Relaxed surfaces of MgTi3O6 (R-3)

Miller indices refer to the conventional cell with roughly a = 5.2 Å, c = 14.0 Å. A slab's termination, or an adsorbate's site, needn't be the most stable one. Unless it was free, the lattice is the bulk crystal's, which may come from another functional.

A (2-1-16) slab with NH3 added as an adsorbate (3 H, 10 Mg, 1 N, 60 O and 30 Ti atoms, net moment 2 μB), relaxed in r2SCAN+U with the first 34 atoms held:
104
Lattice="9.0499 0 0 -3.0166 13.9145 0 0 0 22.1397" pbc="T T F"
O -0.193 4.58 6.018
O 2.822 11.538 6.02
O 6.061 4.671 6.099
O 0.026 11.636 6.098
O 3.146 0.304 6.201
O 2.993 4.132 6.215
Ti 1.494 5.474 6.155
O 6.157 7.252 6.201
O 6.001 11.076 6.223
Ti 4.512 12.425 6.156
Ti 3.065 2.163 6.53
Mg 4.559 5.977 6.467
O 2.809 6.896 6.525
Ti 6.079 9.109 6.537
Mg -1.466 12.949 6.474
O 5.828 13.849 6.52
O 6.07 0.094 6.632
Ti 7.599 5.904 6.559
O 0.034 7.05 6.635
Ti 1.568 12.864 6.56
Ti 6.036 3.672 7.659
Ti 0.002 10.631 7.656
Ti 7.538 0.359 7.944
O 7.565 2.392 7.938
O 1.571 2.458 7.856
O 4.395 2.539 7.894
Ti 1.503 7.314 7.949
O 1.529 9.349 7.944
O 4.584 9.414 7.86
O -1.634 9.493 7.893
Mg -0.01 3.817 8.01
Mg 3.006 10.776 8.015
O 1.435 5.28 8.166
O 4.451 12.242 8.167
O 7.465 5.192 8.254
O 1.43 12.147 8.255
Ti 3.001 4.092 8.384
O 4.651 5.197 8.365
Ti 6.018 11.051 8.385
O -1.376 12.154 8.369
O -0.088 0.643 9.542
O 6.176 0.694 9.559
Ti 1.486 1.684 9.576
O 0.147 7.646 9.575
O 2.92 7.601 9.553
Ti 4.504 8.636 9.573
O 2.966 0.535 9.747
O 5.979 7.48 9.726
Mg 4.515 1.976 9.829
Ti 6.016 5.411 9.757
Mg -1.523 8.921 9.808
Ti -0.014 12.374 9.772
O 6.086 3.371 9.915
O 0.047 10.323 9.92
Ti 7.533 2.184 9.968
Ti 1.504 9.151 9.96
O 0.11 3.2 10.073
O 2.8 3.205 10.102
O 5.82 10.15 10.092
O 3.127 10.157 10.072
O 7.34 5.709 11.247
Ti -0.013 6.763 11.25
O 1.295 12.677 11.259
Ti 3.006 13.747 11.252
O 4.646 5.688 11.358
O 4.57 12.529 11.449
O -1.391 12.652 11.371
Mg 0.001 0.058 11.546
O 1.552 5.582 11.456
Mg 3.017 7.031 11.571
O 7.487 1.4 11.742
O 1.516 1.451 11.71
Ti 1.467 3.54 11.666
O 4.535 8.4 11.7
Ti 4.486 10.491 11.666
O 4.591 1.379 11.822
O -1.474 8.338 11.795
O 1.456 8.383 11.767
Ti 3.057 0.318 11.936
Ti 6.035 7.237 11.924
O 2.972 3.841 13
Ti 4.436 4.933 13.036
Ti 0.022 8.782 13.028
O 6.008 10.807 12.997
Mg 7.484 4.956 13.127
O 3.192 10.917 13.124
Ti -1.585 11.936 13.053
Mg 1.476 11.929 13.15
Ti 6.17 1.762 13.202
O 0.177 3.989 13.155
O 5.897 3.674 13.408
O 0.005 6.762 13.354
O -0.121 10.649 13.425
Ti 4.528 12.312 13.433
O 3.014 13.674 13.382
Ti 1.523 5.438 13.458
O 6.005 6.343 13.475
O -0.03 13.316 13.487
O 3.214 6.292 13.604
O -2.836 13.264 13.625
H -0.507 2.581 14.18
H 8.499 0.971 14.449
N 7.948 1.828 14.562
H 7.832 1.993 15.555

A (2-1-16) slab (10 Mg, 60 O and 30 Ti atoms, net moment 2 μB), relaxed in r2SCAN+U with the first 34 atoms held:
100
Lattice="9.0499 0 0 -3.0166 13.9145 0 0 0 22.1397" pbc="T T F"
O -0.193 4.58 6.018
O 2.822 11.538 6.02
O 6.061 4.671 6.099
O 0.026 11.636 6.098
O 3.146 0.304 6.201
O 2.993 4.132 6.215
Ti 1.494 5.474 6.155
O 6.157 7.252 6.201
O 6.001 11.076 6.223
Ti 4.512 12.425 6.156
Ti 3.065 2.163 6.53
Mg 4.559 5.977 6.467
O 2.809 6.896 6.525
Ti 6.079 9.109 6.537
Mg -1.466 12.949 6.474
O 5.828 13.849 6.52
O 6.07 0.094 6.632
Ti 7.599 5.904 6.559
O 0.034 7.05 6.635
Ti 1.568 12.864 6.56
Ti 6.036 3.672 7.659
Ti 0.002 10.631 7.656
Ti 7.538 0.359 7.944
O 7.565 2.392 7.938
O 1.571 2.458 7.856
O 4.395 2.539 7.894
Ti 1.503 7.314 7.949
O 1.529 9.349 7.944
O 4.584 9.414 7.86
O -1.634 9.493 7.893
Mg -0.01 3.817 8.01
Mg 3.006 10.776 8.015
O 1.435 5.28 8.166
O 4.451 12.242 8.167
O 7.465 5.189 8.254
O 1.431 12.148 8.256
Ti 3 4.092 8.39
O 4.654 5.196 8.368
Ti 6.017 11.049 8.387
O -1.379 12.155 8.367
O -0.095 0.644 9.551
O 6.182 0.689 9.567
Ti 1.488 1.674 9.569
O 0.151 7.644 9.579
O 2.923 7.603 9.554
Ti 4.506 8.634 9.574
O 2.964 0.523 9.723
O 5.981 7.481 9.727
Mg 4.511 1.963 9.811
Ti 6.018 5.411 9.763
Mg -1.519 8.919 9.81
Ti -0.016 12.368 9.764
O 6.081 3.364 9.918
O 0.047 10.323 9.921
Ti 7.542 2.191 9.961
Ti 1.507 9.15 9.964
O 0.112 3.197 10.068
O 2.796 3.195 10.098
O 3.128 10.158 10.073
O 5.816 10.154 10.096
Ti 3.014 13.704 11.232
O 7.341 5.707 11.251
Ti -0.004 6.753 11.255
O 1.302 12.664 11.256
O 4.654 5.697 11.369
O -1.382 12.653 11.37
O 1.572 5.597 11.462
O 4.59 12.546 11.459
Mg 0.002 0.08 11.575
Mg 3.023 7.037 11.574
O 1.52 1.443 11.693
Ti 1.465 3.539 11.68
O 4.541 8.404 11.699
Ti 4.487 10.498 11.677
O 4.557 1.384 11.793
O 7.494 1.435 11.766
O -1.469 8.341 11.795
O 1.464 8.396 11.771
Ti 3.022 0.282 11.929
Ti 6.045 7.24 11.931
Ti 6.045 1.804 13.034
O 2.996 3.853 13.002
Ti 0.024 8.775 13.036
O 6.01 10.806 13.002
O 0.203 4.003 13.122
Mg 7.506 4.947 13.143
Ti 4.443 4.96 13.055
O 3.215 10.966 13.126
Ti -1.594 11.919 13.057
Mg 1.471 11.914 13.149
O 5.922 3.675 13.419
O 0.011 6.765 13.355
O -0.115 10.643 13.432
O 3.027 13.735 13.359
Ti 1.53 5.436 13.466
O 6.02 6.347 13.482
Ti 4.541 12.386 13.465
O -0.019 13.311 13.484
O 3.222 6.308 13.613
O -2.817 13.264 13.611
